Relaxed structures: Im-3m Li(110) on Pm-3m CoGa(110)

4 cells of Li(110) on 3 of CoGa(110), with [1-10] along [1-11]; the film is strained by +0.0% and +0.0% in the plane and +0.1% along its normal. The learned potential PET-MAD placed the film on the substrate, for up to three pairs of terminations. DFT then relaxed up to 6 Å on each side of the interface, with the rest of the substrate held and the rest of the film rigid, and the same atoms of each slab alone.

The interface (Co18Ga18Li20), relaxed in r2SCAN+rVV10:
56
Lattice="2.8358 4.0104 0 -5.6716 4.0104 0 0 0 35.84" pbc="T T F"
Ga -4.256 4.011 6.846
Ga -1.42 4.011 6.846
Ga 1.416 4.011 6.846
Co -0.001 2.005 7.133
Co -2.837 6.016 7.133
Co -0.001 6.016 7.133
Ga -1.419 2.003 9.021
Ga 1.417 2.003 9.021
Ga -1.419 6.014 9.021
Co -2.837 4.008 9.056
Co -0.001 4.008 9.056
Co -2.837 8.018 9.056
Co -2.835 2.005 11.036
Co 0.001 2.005 11.036
Ga -4.254 4.01 11.013
Ga -1.418 4.01 11.013
Ga 1.417 4.01 11.013
Co -2.835 6.015 11.036
Ga -1.418 2.005 13.035
Co -2.834 4.011 13.018
Co 0.001 4.01 13.016
Co 2.833 4.009 13.017
Ga -4.252 6.015 13.033
Ga -1.419 6.015 13.032
Co 0.004 2.007 14.995
Ga -4.256 4.01 15.024
Ga -1.407 4.01 15.042
Ga 1.409 4.01 15.047
Co -2.834 6.016 15.01
Co -0.005 6.012 14.997
Co 0.012 0.027 16.942
Co -2.846 3.989 16.928
Co -0.003 4.003 16.998
Ga -1.424 2.004 17.096
Ga -4.219 6.017 17.15
Ga -1.443 6.014 17.165
Li -0.023 2.472 19.308
Li -2.791 4.391 19.312
Li 0.052 5.351 19.31
Li -2.854 7.472 19.314
Li -1.381 3.447 21.883
Li 1.452 4.46 21.884
Li -4.218 5.471 21.875
Li -1.381 6.448 21.875
Li 0.039 2.454 24.461
Li -2.796 4.459 24.461
Li 0.039 5.462 24.461
Li -2.796 7.467 24.461
Li -1.381 3.455 26.878
Li 1.455 4.458 26.878
Li -4.217 5.46 26.878
Li -1.381 6.463 26.878
Li 0.035 2.46 29.24
Li -2.801 4.465 29.24
Li 0.035 5.468 29.24
Li -2.801 7.473 29.24

The strained slab of Im-3m Li(110) alone (Li20), relaxed in r2SCAN+rVV10:
20
Lattice="2.8358 4.0104 0 -5.6716 4.0104 0 0 0 23.04" pbc="T T F"
Li 0.041 2.463 6.744
Li -2.795 4.468 6.744
Li 0.041 5.471 6.744
Li -2.795 7.476 6.744
Li -1.373 3.46 9.105
Li 1.462 4.463 9.105
Li -4.209 5.465 9.105
Li -1.373 6.468 9.105
Li 0.046 2.456 11.517
Li -2.79 4.461 11.517
Li 0.046 5.464 11.517
Li -2.79 7.469 11.517
Li -1.375 3.457 13.933
Li 1.461 4.46 13.933
Li -4.21 5.463 13.933
Li -1.375 6.465 13.933
Li 0.041 2.462 16.296
Li -2.794 4.468 16.296
Li 0.041 5.47 16.296
Li -2.795 7.475 16.296
